Relaxed surfaces of AgPd3O4 (Pm-3n)

Miller indices refer to the conventional cell with roughly a = 5.7 Å. A slab's termination, or an adsorbate's site, needn't be the most stable one. Unless it was free, the lattice is the bulk crystal's, which may come from another functional.

A (100) slab (8 Ag, 32 O and 24 Pd atoms, net moment 2.3 μB), relaxed in r2SCAN with the first 35 atoms held:
64
Lattice="5.7367 0 0 0 11.4734 0 0 0 25.8734" pbc="T T F"
Ag 0 0.566 5.863
Pd 1.445 8.584 6.913
Pd 4.291 8.584 6.913
O 1.288 10.489 7.117
O 4.449 10.489 7.117
O 1.283 6.713 7.16
O 4.453 6.713 7.16
Pd 2.868 0.129 7.448
O 1.41 1.522 7.456
O 4.327 1.522 7.456
O 1.424 4.238 7.481
O 4.313 4.238 7.481
Pd 2.868 5.629 7.507
Ag 2.868 2.885 7.656
Pd 0 6.933 8.714
Pd 0 10.252 8.722
Pd 0 1.518 8.878
Pd 0 4.236 8.856
Ag 2.868 8.605 9.057
Pd 2.868 0 10.253
O 1.434 1.434 10.253
O 4.303 1.434 10.253
O 1.434 4.303 10.253
O 4.303 4.303 10.253
Pd 2.868 5.737 10.253
O 1.434 7.171 10.253
O 4.303 7.171 10.253
O 1.434 10.039 10.253
O 4.303 10.039 10.253
Ag 0 0 11.687
Pd 1.434 2.868 11.687
Pd 4.303 2.868 11.687
Ag 0 5.737 11.687
Pd 1.434 8.605 11.687
Pd 4.303 8.605 11.687
O 1.41 1.384 13.135
O 4.327 1.384 13.135
O 1.401 4.353 13.135
O 4.336 4.353 13.135
Pd 2.868 5.775 13.095
O 1.442 7.187 13.074
O 4.295 7.187 13.074
O 1.43 10.032 13.07
O 4.307 10.032 13.07
Pd 2.868 11.431 13.097
Ag 2.868 2.874 14.253
Pd 0 7.252 14.456
Pd 0 9.957 14.484
Pd 0 1.167 14.672
Pd 0 4.528 14.675
Ag 2.868 8.607 15.68
Pd 2.868 11.344 15.848
Pd 2.868 5.855 15.909
O 1.408 7.247 15.879
O 4.329 7.247 15.879
O 1.421 9.956 15.859
O 4.316 9.956 15.859
O 1.294 0.961 16.211
O 4.443 0.961 16.211
O 1.295 4.741 16.268
O 4.441 4.741 16.268
Pd 1.462 2.833 16.437
Pd 4.275 2.833 16.437
Ag 0 6.315 17.491

A (100) slab with H added as an adsorbate (16 Ag, 1 H, 64 O and 48 Pd atoms, net moment 5.9 μB), relaxed in r2SCAN with the first 70 atoms held:
129
Lattice="11.4734 0 0 0 11.4734 0 0 0 25.8734" pbc="T T F"
Ag 0 0.566 5.863
Ag 5.737 0.566 5.863
Pd 1.445 8.584 6.913
Pd 4.291 8.584 6.913
Pd 7.182 8.584 6.913
Pd 10.028 8.584 6.913
O 1.288 10.489 7.117
O 4.449 10.489 7.117
O 7.024 10.489 7.117
O 10.186 10.489 7.117
O 1.283 6.713 7.16
O 4.453 6.713 7.16
O 7.02 6.713 7.16
O 10.19 6.713 7.16
Pd 2.868 0.129 7.448
Pd 8.605 0.129 7.448
O 1.41 1.522 7.456
O 4.327 1.522 7.456
O 7.147 1.522 7.456
O 10.063 1.522 7.456
O 1.424 4.238 7.481
O 4.313 4.238 7.481
O 7.161 4.238 7.481
O 10.049 4.238 7.481
Pd 2.868 5.629 7.507
Pd 8.605 5.629 7.507
Ag 2.868 2.885 7.656
Ag 8.605 2.885 7.656
Pd 0 6.933 8.714
Pd 5.737 6.933 8.714
Pd 0 10.252 8.722
Pd 5.737 10.252 8.722
Pd 0 1.518 8.878
Pd 5.737 1.518 8.878
Pd 0 4.236 8.856
Pd 5.737 4.236 8.856
Ag 2.868 8.605 9.057
Ag 8.605 8.605 9.057
Pd 2.868 0 10.253
Pd 8.605 0 10.253
O 1.434 1.434 10.253
O 4.303 1.434 10.253
O 7.171 1.434 10.253
O 10.039 1.434 10.253
O 1.434 4.303 10.253
O 4.303 4.303 10.253
O 7.171 4.303 10.253
O 10.039 4.303 10.253
Pd 2.868 5.737 10.253
Pd 8.605 5.737 10.253
O 1.434 7.171 10.253
O 4.303 7.171 10.253
O 7.171 7.171 10.253
O 10.039 7.171 10.253
O 1.434 10.039 10.253
O 4.303 10.039 10.253
O 7.171 10.039 10.253
O 10.039 10.039 10.253
Ag 0 0 11.687
Ag 5.737 0 11.687
Pd 1.434 2.868 11.687
Pd 4.303 2.868 11.687
Pd 7.171 2.868 11.687
Pd 10.039 2.868 11.687
Ag 0 5.737 11.687
Ag 5.737 5.737 11.687
Pd 1.434 8.605 11.687
Pd 4.303 8.605 11.687
Pd 7.171 8.605 11.687
Pd 10.039 8.605 11.687
O 1.367 7.12 13.01
O 7.111 7.129 13.016
O 4.359 10.074 13.032
O 10.077 10.09 12.995
O 1.393 1.359 13.123
O 4.319 1.393 13.137
O 7.135 1.38 13.135
O 10.058 1.406 13.149
O 1.424 4.331 13.144
O 7.155 4.336 13.14
O 4.352 4.373 13.127
O 10.093 4.378 13.122
Pd 2.87 5.78 13.094
Pd 8.607 5.782 13.093
O 7.251 9.959 13.142
Pd 2.866 11.421 13.092
Pd 8.599 11.447 13.096
O 4.194 7.289 13.174
O 9.932 7.285 13.17
O 1.535 9.911 13.194
Ag 2.874 2.857 14.26
Ag 8.621 2.893 14.271
Pd 11.413 9.978 14.43
Pd 5.734 7.25 14.456
Pd 11.466 7.247 14.458
Pd 5.756 9.968 14.481
Pd 0.012 1.186 14.683
Pd 5.74 1.179 14.669
Pd 0.013 4.525 14.67
Pd 5.748 4.527 14.671
Ag 2.927 8.616 15.712
Ag 8.602 8.61 15.689
O 10.039 9.972 15.836
Pd 2.889 5.868 15.924
Pd 8.627 5.862 15.921
O 4.378 7.246 15.923
O 7.162 7.242 15.866
O 1.426 7.258 15.873
O 10.086 7.262 15.912
O 1.314 9.971 15.909
O 4.349 9.982 15.875
O 7.155 9.961 15.876
Pd 2.911 11.347 15.918
Pd 8.597 11.358 15.866
O 4.468 0.973 16.23
O 7.025 0.97 16.223
O 10.192 0.965 16.225
O 1.318 4.745 16.25
O 1.324 0.964 16.252
O 4.458 4.748 16.27
O 7.05 4.745 16.259
O 10.198 4.746 16.273
Pd 4.282 2.845 16.449
Pd 7.207 2.839 16.448
Pd 1.485 2.843 16.461
Pd 10.028 2.839 16.456
H 0.821 10.069 16.737
Ag 0.034 6.295 17.48
Ag 5.779 6.294 17.497

A (100) slab with H added as an adsorbate (16 Ag, 1 H, 64 O and 48 Pd atoms, net moment 5.6 μB), relaxed in r2SCAN with the first 70 atoms held:
129
Lattice="11.4734 0 0 0 11.4734 0 0 0 25.8734" pbc="T T F"
Ag 0 0.566 5.863
Ag 5.737 0.566 5.863
Pd 1.445 8.584 6.913
Pd 4.291 8.584 6.913
Pd 7.182 8.584 6.913
Pd 10.028 8.584 6.913
O 1.288 10.489 7.117
O 4.449 10.489 7.117
O 7.024 10.489 7.117
O 10.186 10.489 7.117
O 1.283 6.713 7.16
O 4.453 6.713 7.16
O 7.02 6.713 7.16
O 10.19 6.713 7.16
Pd 2.868 0.129 7.448
Pd 8.605 0.129 7.448
O 1.41 1.522 7.456
O 4.327 1.522 7.456
O 7.147 1.522 7.456
O 10.063 1.522 7.456
O 1.424 4.238 7.481
O 4.313 4.238 7.481
O 7.161 4.238 7.481
O 10.049 4.238 7.481
Pd 2.868 5.629 7.507
Pd 8.605 5.629 7.507
Ag 2.868 2.885 7.656
Ag 8.605 2.885 7.656
Pd 0 6.933 8.714
Pd 5.737 6.933 8.714
Pd 0 10.252 8.722
Pd 5.737 10.252 8.722
Pd 0 1.518 8.878
Pd 5.737 1.518 8.878
Pd 0 4.236 8.856
Pd 5.737 4.236 8.856
Ag 2.868 8.605 9.057
Ag 8.605 8.605 9.057
Pd 2.868 0 10.253
Pd 8.605 0 10.253
O 1.434 1.434 10.253
O 4.303 1.434 10.253
O 7.171 1.434 10.253
O 10.039 1.434 10.253
O 1.434 4.303 10.253
O 4.303 4.303 10.253
O 7.171 4.303 10.253
O 10.039 4.303 10.253
Pd 2.868 5.737 10.253
Pd 8.605 5.737 10.253
O 1.434 7.171 10.253
O 4.303 7.171 10.253
O 7.171 7.171 10.253
O 10.039 7.171 10.253
O 1.434 10.039 10.253
O 4.303 10.039 10.253
O 7.171 10.039 10.253
O 10.039 10.039 10.253
Ag 0 0 11.687
Ag 5.737 0 11.687
Pd 1.434 2.868 11.687
Pd 4.303 2.868 11.687
Pd 7.171 2.868 11.687
Pd 10.039 2.868 11.687
Ag 0 5.737 11.687
Ag 5.737 5.737 11.687
Pd 1.434 8.605 11.687
Pd 4.303 8.605 11.687
Pd 7.171 8.605 11.687
Pd 10.039 8.605 11.687
O 1.419 1.39 13.129
O 4.329 1.384 13.141
O 10.066 1.398 13.133
O 7.155 4.331 13.149
O 10.067 4.343 13.14
O 1.406 4.351 13.134
O 4.344 4.359 13.128
Pd 2.869 5.776 13.094
Pd 8.605 5.767 13.093
O 1.44 7.188 13.076
O 4.289 7.191 13.076
O 7.177 7.182 13.072
O 10.028 7.186 13.074
O 1.424 10.031 13.074
O 4.301 10.03 13.072
O 7.169 10.031 13.076
O 10.039 10.028 13.075
Pd 2.87 11.428 13.104
Pd 8.607 11.435 13.099
O 7.161 1.396 13.152
Ag 2.88 2.894 14.265
Ag 8.639 2.86 14.318
Pd 5.732 7.246 14.452
Pd 11.469 7.25 14.456
Pd 11.467 9.95 14.487
Pd 5.727 9.958 14.48
Pd 0.035 1.197 14.618
Pd 5.738 1.166 14.684
Pd 0.005 4.534 14.667
Pd 5.741 4.518 14.674
Ag 2.864 8.607 15.689
Ag 8.593 8.592 15.688
Pd 8.597 5.849 15.913
Pd 2.87 5.858 15.917
O 1.404 7.248 15.882
O 4.329 7.249 15.878
O 7.134 7.234 15.88
O 10.06 7.243 15.881
O 7.127 9.93 15.871
O 10.045 9.944 15.889
O 1.409 9.954 15.875
O 4.31 9.955 15.863
Pd 2.865 11.339 15.865
Pd 8.55 11.297 15.922
O 1.279 0.965 16.196
O 4.436 0.96 16.221
O 7.006 0.943 16.256
O 10.206 0.928 16.284
O 4.443 4.741 16.27
O 7.029 4.727 16.27
O 1.294 4.751 16.272
O 10.188 4.756 16.259
Pd 1.459 2.847 16.45
Pd 4.274 2.833 16.45
Pd 7.195 2.819 16.463
Pd 10.057 2.887 16.534
H 10.814 0.416 16.844
Ag 0.005 6.326 17.492
Ag 5.73 6.304 17.491

A (100) slab (16 Ag, 64 O and 48 Pd atoms, net moment 5.7 μB), relaxed in r2SCAN with the first 70 atoms held:
128
Lattice="11.4734 0 0 0 11.4734 0 0 0 25.8734" pbc="T T F"
Ag 0 0.566 5.863
Ag 5.737 0.566 5.863
Pd 1.445 8.584 6.913
Pd 4.291 8.584 6.913
Pd 7.182 8.584 6.913
Pd 10.028 8.584 6.913
O 1.288 10.489 7.117
O 4.449 10.489 7.117
O 7.024 10.489 7.117
O 10.186 10.489 7.117
O 1.283 6.713 7.16
O 4.453 6.713 7.16
O 7.02 6.713 7.16
O 10.19 6.713 7.16
Pd 2.868 0.129 7.448
Pd 8.605 0.129 7.448
O 1.41 1.522 7.456
O 4.327 1.522 7.456
O 7.147 1.522 7.456
O 10.063 1.522 7.456
O 1.424 4.238 7.481
O 4.313 4.238 7.481
O 7.161 4.238 7.481
O 10.049 4.238 7.481
Pd 2.868 5.629 7.507
Pd 8.605 5.629 7.507
Ag 2.868 2.885 7.656
Ag 8.605 2.885 7.656
Pd 0 6.933 8.714
Pd 5.737 6.933 8.714
Pd 0 10.252 8.722
Pd 5.737 10.252 8.722
Pd 0 1.518 8.878
Pd 5.737 1.518 8.878
Pd 0 4.236 8.856
Pd 5.737 4.236 8.856
Ag 2.868 8.605 9.057
Ag 8.605 8.605 9.057
Pd 2.868 0 10.253
Pd 8.605 0 10.253
O 1.434 1.434 10.253
O 4.303 1.434 10.253
O 7.171 1.434 10.253
O 10.039 1.434 10.253
O 1.434 4.303 10.253
O 4.303 4.303 10.253
O 7.171 4.303 10.253
O 10.039 4.303 10.253
Pd 2.868 5.737 10.253
Pd 8.605 5.737 10.253
O 1.434 7.171 10.253
O 4.303 7.171 10.253
O 7.171 7.171 10.253
O 10.039 7.171 10.253
O 1.434 10.039 10.253
O 4.303 10.039 10.253
O 7.171 10.039 10.253
O 10.039 10.039 10.253
Ag 0 0 11.687
Ag 5.737 0 11.687
Pd 1.434 2.868 11.687
Pd 4.303 2.868 11.687
Pd 7.171 2.868 11.687
Pd 10.039 2.868 11.687
Ag 0 5.737 11.687
Ag 5.737 5.737 11.687
Pd 1.434 8.605 11.687
Pd 4.303 8.605 11.687
Pd 7.171 8.605 11.687
Pd 10.039 8.605 11.687
O 1.366 7.123 13.01
O 7.104 7.124 13.011
O 4.366 10.082 13.023
O 10.105 10.083 13.021
O 1.398 1.362 13.124
O 4.315 1.402 13.142
O 7.133 1.36 13.123
O 10.055 1.399 13.14
O 1.411 4.336 13.142
O 7.15 4.334 13.143
O 4.348 4.375 13.126
O 10.085 4.375 13.126
Pd 2.864 5.779 13.09
Pd 8.601 5.779 13.091
O 7.262 9.944 13.15
Pd 2.873 11.428 13.093
Pd 8.61 11.427 13.093
O 4.193 7.28 13.16
O 9.928 7.282 13.161
O 1.527 9.942 13.151
Ag 2.87 2.877 14.255
Ag 8.607 2.873 14.254
Pd 5.722 7.251 14.45
Pd 11.458 7.251 14.45
Pd 0.014 9.962 14.479
Pd 5.75 9.962 14.479
Pd 5.734 1.169 14.672
Pd 11.472 1.169 14.672
Pd 0.003 4.532 14.677
Pd 5.741 4.531 14.676
Ag 2.869 8.61 15.672
Ag 8.606 8.608 15.671
O 4.309 9.965 15.841
O 10.046 9.964 15.84
Pd 2.862 11.347 15.849
Pd 8.598 11.346 15.848
Pd 2.878 5.858 15.908
Pd 8.615 5.858 15.91
O 1.416 7.243 15.853
O 7.153 7.242 15.854
O 4.338 7.255 15.892
O 10.075 7.254 15.894
O 1.414 9.954 15.874
O 7.151 9.953 15.872
O 1.289 0.963 16.217
O 4.438 0.967 16.207
O 7.025 0.961 16.217
O 10.175 0.966 16.207
O 1.302 4.743 16.263
O 4.449 4.747 16.276
O 7.04 4.741 16.264
O 10.186 4.746 16.277
Pd 1.463 2.835 16.437
Pd 4.278 2.839 16.438
Pd 7.2 2.833 16.437
Pd 10.013 2.837 16.438
Ag 0.02 6.325 17.49
Ag 5.756 6.324 17.488

A (100) slab with CO added as an adsorbate (16 Ag, 1 C, 65 O and 48 Pd atoms, net moment 6.1 μB), relaxed in r2SCAN with the first 70 atoms held:
130
Lattice="11.4734 0 0 0 11.4734 0 0 0 25.8734" pbc="T T F"
Ag 0 0.566 5.863
Ag 5.737 0.566 5.863
Pd 1.445 8.584 6.913
Pd 4.291 8.584 6.913
Pd 7.182 8.584 6.913
Pd 10.028 8.584 6.913
O 1.288 10.489 7.117
O 4.449 10.489 7.117
O 7.024 10.489 7.117
O 10.186 10.489 7.117
O 1.283 6.713 7.16
O 4.453 6.713 7.16
O 7.02 6.713 7.16
O 10.19 6.713 7.16
Pd 2.868 0.129 7.448
Pd 8.605 0.129 7.448
O 1.41 1.522 7.456
O 4.327 1.522 7.456
O 7.147 1.522 7.456
O 10.063 1.522 7.456
O 1.424 4.238 7.481
O 4.313 4.238 7.481
O 7.161 4.238 7.481
O 10.049 4.238 7.481
Pd 2.868 5.629 7.507
Pd 8.605 5.629 7.507
Ag 2.868 2.885 7.656
Ag 8.605 2.885 7.656
Pd 0 6.933 8.714
Pd 5.737 6.933 8.714
Pd 0 10.252 8.722
Pd 5.737 10.252 8.722
Pd 0 1.518 8.878
Pd 5.737 1.518 8.878
Pd 0 4.236 8.856
Pd 5.737 4.236 8.856
Ag 2.868 8.605 9.057
Ag 8.605 8.605 9.057
Pd 2.868 0 10.253
Pd 8.605 0 10.253
O 1.434 1.434 10.253
O 4.303 1.434 10.253
O 7.171 1.434 10.253
O 10.039 1.434 10.253
O 1.434 4.303 10.253
O 4.303 4.303 10.253
O 7.171 4.303 10.253
O 10.039 4.303 10.253
Pd 2.868 5.737 10.253
Pd 8.605 5.737 10.253
O 1.434 7.171 10.253
O 4.303 7.171 10.253
O 7.171 7.171 10.253
O 10.039 7.171 10.253
O 1.434 10.039 10.253
O 4.303 10.039 10.253
O 7.171 10.039 10.253
O 10.039 10.039 10.253
Ag 0 0 11.687
Ag 5.737 0 11.687
Pd 1.434 2.868 11.687
Pd 4.303 2.868 11.687
Pd 7.171 2.868 11.687
Pd 10.039 2.868 11.687
Ag 0 5.737 11.687
Ag 5.737 5.737 11.687
Pd 1.434 8.605 11.687
Pd 4.303 8.605 11.687
Pd 7.171 8.605 11.687
Pd 10.039 8.605 11.687
O 4.324 7.103 13.003
O 10.057 7.143 13.022
O 4.349 10.088 13.021
O 10.132 10.067 13.046
O 1.378 1.393 13.077
O 7.141 1.378 13.123
O 10.02 1.41 13.111
O 7.093 4.369 13.126
O 10.039 4.351 13.123
Pd 2.849 5.711 13.084
Pd 8.579 5.783 13.084
O 7.209 7.24 13.132
O 7.226 10.002 13.096
Pd 8.62 11.434 13.086
Pd 2.872 11.461 13.11
O 4.316 1.418 13.151
O 4.237 4.246 13.195
O 1.408 4.285 13.163
O 1.526 7.245 13.173
O 1.568 9.919 13.293
Ag 8.579 2.914 14.278
Ag 2.774 2.675 14.427
Pd 5.69 7.224 14.454
Pd 11.433 7.198 14.474
Pd 5.751 9.997 14.467
Pd 0.032 1.347 14.615
Pd 11.437 4.455 14.647
Pd 11.427 10.021 14.572
Pd 5.77 1.174 14.692
Pd 5.678 4.514 14.672
Ag 2.83 8.622 14.669
Ag 8.543 8.609 15.671
O 4.209 9.908 15.669
O 4.151 7.294 15.763
O 9.981 9.96 15.848
Pd 8.627 11.38 15.842
Pd 2.77 5.859 15.861
Pd 8.537 5.854 15.918
O 1.331 7.232 15.892
O 9.99 7.229 15.858
O 7.072 7.256 15.907
O 7.14 10.006 15.872
O 10.259 0.991 16.124
O 7.089 1.013 16.211
O 1.296 4.502 16.156
O 4.348 4.715 16.205
Pd 3.012 11.347 16.168
O 10.137 4.744 16.259
O 6.943 4.778 16.295
O 1.211 10.341 16.316
O 4.619 0.912 16.355
Pd 4.316 2.795 16.483
Pd 10.01 2.841 16.472
Pd 7.178 2.882 16.46
Pd 1.429 2.619 16.699
Ag 0.026 6.245 17.444
Ag 5.525 6.397 17.414
C 0.79 11.097 17.362
O 1.583 0.726 17.46
O 11.434 10.794 18.165

A (100) slab with CO added as an adsorbate (16 Ag, 1 C, 65 O and 48 Pd atoms, net moment 5.3 μB), relaxed in r2SCAN with the first 70 atoms held:
130
Lattice="11.4734 0 0 0 11.4734 0 0 0 25.8734" pbc="T T F"
Ag 0 0.566 5.863
Ag 5.737 0.566 5.863
Pd 1.445 8.584 6.913
Pd 4.291 8.584 6.913
Pd 7.182 8.584 6.913
Pd 10.028 8.584 6.913
O 1.288 10.489 7.117
O 4.449 10.489 7.117
O 7.024 10.489 7.117
O 10.186 10.489 7.117
O 1.283 6.713 7.16
O 4.453 6.713 7.16
O 7.02 6.713 7.16
O 10.19 6.713 7.16
Pd 2.868 0.129 7.448
Pd 8.605 0.129 7.448
O 1.41 1.522 7.456
O 4.327 1.522 7.456
O 7.147 1.522 7.456
O 10.063 1.522 7.456
O 1.424 4.238 7.481
O 4.313 4.238 7.481
O 7.161 4.238 7.481
O 10.049 4.238 7.481
Pd 2.868 5.629 7.507
Pd 8.605 5.629 7.507
Ag 2.868 2.885 7.656
Ag 8.605 2.885 7.656
Pd 0 6.933 8.714
Pd 5.737 6.933 8.714
Pd 0 10.252 8.722
Pd 5.737 10.252 8.722
Pd 0 1.518 8.878
Pd 5.737 1.518 8.878
Pd 0 4.236 8.856
Pd 5.737 4.236 8.856
Ag 2.868 8.605 9.057
Ag 8.605 8.605 9.057
Pd 2.868 0 10.253
Pd 8.605 0 10.253
O 1.434 1.434 10.253
O 4.303 1.434 10.253
O 7.171 1.434 10.253
O 10.039 1.434 10.253
O 1.434 4.303 10.253
O 4.303 4.303 10.253
O 7.171 4.303 10.253
O 10.039 4.303 10.253
Pd 2.868 5.737 10.253
Pd 8.605 5.737 10.253
O 1.434 7.171 10.253
O 4.303 7.171 10.253
O 7.171 7.171 10.253
O 10.039 7.171 10.253
O 1.434 10.039 10.253
O 4.303 10.039 10.253
O 7.171 10.039 10.253
O 10.039 10.039 10.253
Ag 0 0 11.687
Ag 5.737 0 11.687
Pd 1.434 2.868 11.687
Pd 4.303 2.868 11.687
Pd 7.171 2.868 11.687
Pd 10.039 2.868 11.687
Ag 0 5.737 11.687
Ag 5.737 5.737 11.687
Pd 1.434 8.605 11.687
Pd 4.303 8.605 11.687
Pd 7.171 8.605 11.687
Pd 10.039 8.605 11.687
O 1.421 1.4 13.143
O 4.316 1.4 13.143
O 7.148 1.386 13.135
O 10.062 1.386 13.135
O 1.414 4.334 13.15
O 4.322 4.334 13.15
O 7.14 4.351 13.137
O 10.07 4.351 13.137
Pd 2.868 5.769 13.091
Pd 8.605 5.777 13.097
O 1.445 7.186 13.074
O 4.293 7.185 13.073
O 7.177 7.187 13.074
O 10.034 7.186 13.073
O 1.43 10.035 13.066
O 4.305 10.034 13.067
O 7.163 10.035 13.066
O 10.046 10.035 13.067
Pd 2.868 11.437 13.09
Pd 8.605 11.429 13.097
Ag 2.868 2.871 14.311
Ag 8.605 2.869 14.264
Pd 0.002 7.249 14.456
Pd 5.735 7.249 14.456
Pd 0.001 9.956 14.482
Pd 5.735 9.956 14.482
Pd 5.742 1.178 14.658
Pd 11.468 1.178 14.658
Pd 5.744 4.523 14.668
Pd 11.466 4.523 14.668
Ag 2.868 8.6 15.675
Ag 8.605 8.608 15.687
Pd 2.868 11.342 15.838
Pd 2.868 5.85 15.907
Pd 8.605 5.854 15.915
O 1.411 7.242 15.877
O 4.326 7.242 15.877
O 7.145 7.247 15.88
O 10.065 7.247 15.879
O 1.426 9.952 15.852
O 4.311 9.951 15.852
O 7.159 9.958 15.859
O 10.052 9.958 15.859
Pd 8.605 11.349 15.853
O 1.267 0.928 16.199
O 4.47 0.928 16.199
O 7.024 0.959 16.206
O 10.186 0.959 16.206
O 7.031 4.744 16.268
O 10.179 4.744 16.268
O 1.267 4.763 16.258
O 4.469 4.763 16.258
Pd 7.184 2.832 16.443
Pd 10.027 2.832 16.443
Pd 1.396 2.827 16.508
Pd 4.34 2.827 16.508
Ag 5.747 6.33 17.5
Ag 11.463 6.33 17.5
C 2.869 2.843 17.87
O 2.867 2.909 19.029

A (100) slab with CO added as an adsorbate (16 Ag, 1 C, 65 O and 48 Pd atoms, net moment 5.4 μB), relaxed in r2SCAN with the first 70 atoms held:
130
Lattice="11.4734 0 0 0 11.4734 0 0 0 25.8734" pbc="T T F"
Ag 0 0.566 5.863
Ag 5.737 0.566 5.863
Pd 1.445 8.584 6.913
Pd 4.291 8.584 6.913
Pd 7.182 8.584 6.913
Pd 10.028 8.584 6.913
O 1.288 10.489 7.117
O 4.449 10.489 7.117
O 7.024 10.489 7.117
O 10.186 10.489 7.117
O 1.283 6.713 7.16
O 4.453 6.713 7.16
O 7.02 6.713 7.16
O 10.19 6.713 7.16
Pd 2.868 0.129 7.448
Pd 8.605 0.129 7.448
O 1.41 1.522 7.456
O 4.327 1.522 7.456
O 7.147 1.522 7.456
O 10.063 1.522 7.456
O 1.424 4.238 7.481
O 4.313 4.238 7.481
O 7.161 4.238 7.481
O 10.049 4.238 7.481
Pd 2.868 5.629 7.507
Pd 8.605 5.629 7.507
Ag 2.868 2.885 7.656
Ag 8.605 2.885 7.656
Pd 0 6.933 8.714
Pd 5.737 6.933 8.714
Pd 0 10.252 8.722
Pd 5.737 10.252 8.722
Pd 0 1.518 8.878
Pd 5.737 1.518 8.878
Pd 0 4.236 8.856
Pd 5.737 4.236 8.856
Ag 2.868 8.605 9.057
Ag 8.605 8.605 9.057
Pd 2.868 0 10.253
Pd 8.605 0 10.253
O 1.434 1.434 10.253
O 4.303 1.434 10.253
O 7.171 1.434 10.253
O 10.039 1.434 10.253
O 1.434 4.303 10.253
O 4.303 4.303 10.253
O 7.171 4.303 10.253
O 10.039 4.303 10.253
Pd 2.868 5.737 10.253
Pd 8.605 5.737 10.253
O 1.434 7.171 10.253
O 4.303 7.171 10.253
O 7.171 7.171 10.253
O 10.039 7.171 10.253
O 1.434 10.039 10.253
O 4.303 10.039 10.253
O 7.171 10.039 10.253
O 10.039 10.039 10.253
Ag 0 0 11.687
Ag 5.737 0 11.687
Pd 1.434 2.868 11.687
Pd 4.303 2.868 11.687
Pd 7.171 2.868 11.687
Pd 10.039 2.868 11.687
Ag 0 5.737 11.687
Ag 5.737 5.737 11.687
Pd 1.434 8.605 11.687
Pd 4.303 8.605 11.687
Pd 7.171 8.605 11.687
Pd 10.039 8.605 11.687
O 1.375 7.115 13.006
O 7.096 7.137 13.028
O 4.371 10.084 13.038
O 10.116 10.074 13.03
O 1.412 1.393 13.073
O 7.146 1.354 13.098
O 10.047 1.384 13.129
O 1.419 4.308 13.117
O 7.137 4.344 13.128
O 10.062 4.378 13.11
Pd 2.868 5.758 13.081
Pd 8.592 5.79 13.088
O 4.206 7.258 13.149
O 1.541 9.963 13.14
O 7.237 9.956 13.143
Pd 8.614 11.411 13.093
Pd 2.889 11.451 13.087
O 4.288 1.453 13.184
O 4.295 4.304 13.183
O 9.93 7.284 13.167
Ag 8.62 2.879 14.242
Ag 2.816 2.908 14.471
Pd 5.711 7.248 14.47
Pd 11.468 7.219 14.455
Pd 0.042 9.983 14.482
Pd 5.749 9.96 14.508
Pd 5.785 1.174 14.641
Pd 0.032 1.285 14.579
Pd 0.02 4.441 14.612
Pd 5.757 4.519 14.67
Ag 2.838 8.61 15.713
Ag 8.643 8.595 15.689
O 1.435 7.165 15.848
Pd 8.67 11.337 15.834
Pd 2.914 11.426 15.838
O 1.55 1.406 15.879
Pd 2.886 5.759 15.879
Pd 8.644 5.851 15.904
O 4.291 7.232 15.912
O 7.169 7.24 15.867
O 10.109 7.225 15.915
O 10.091 9.948 15.854
O 4.285 9.961 15.886
O 7.191 9.956 15.878
O 1.446 10.052 15.877
O 1.433 4.396 16.039
O 10.275 0.957 16.145
O 4.566 0.933 16.193
O 7.103 0.964 16.172
O 10.214 4.708 16.226
O 4.506 4.73 16.276
O 7.069 4.74 16.254
Pd 7.255 2.833 16.435
Pd 10.032 2.81 16.438
Pd 4.478 2.812 16.497
Pd 1.966 2.619 17.394
Ag 0.181 6.034 17.411
Ag 5.77 6.336 17.485
C 2.516 3.546 18.886
O 2.879 4.159 19.782
